Relaxed surfaces of WMo2Ta2NbN4 (Amm2)

Miller indices refer to the conventional cell with roughly a = 4.3 Å, b = 4.3 Å, c = 12.6 Å. A slab's termination, or an adsorbate's site, needn't be the most stable one. Unless it was free, the lattice is the bulk crystal's, which may come from another functional.

A (001) slab (4 Mo, 8 N, 2 Nb, 4 Ta and 2 W atoms), relaxed in PBEsol with the first 8 atoms held:
20
Lattice="4.2686 0 0 0 4.2723 0 0 0 25.5591" pbc="T T F"
Nb 2.134 0 11.515
Ta 0 2.136 11.499
N 0 0 11.811
N 2.134 2.136 11.845
N 2.134 0 13.741
N 0 2.136 13.714
Ta 0 0 14.022
Mo 2.134 2.136 14.066
N 0 0 7.441
N 2.134 2.136 7.443
Mo 2.134 0 7.767
Ta 0 2.136 7.762
W 0 0 9.608
Mo 2.134 2.136 9.613
Mo 2.134 0 15.898
W 0 2.136 15.891
Ta 0 0 17.754
Nb 2.134 2.136 17.806
N 2.134 0 18.125
N 0 2.136 18.107
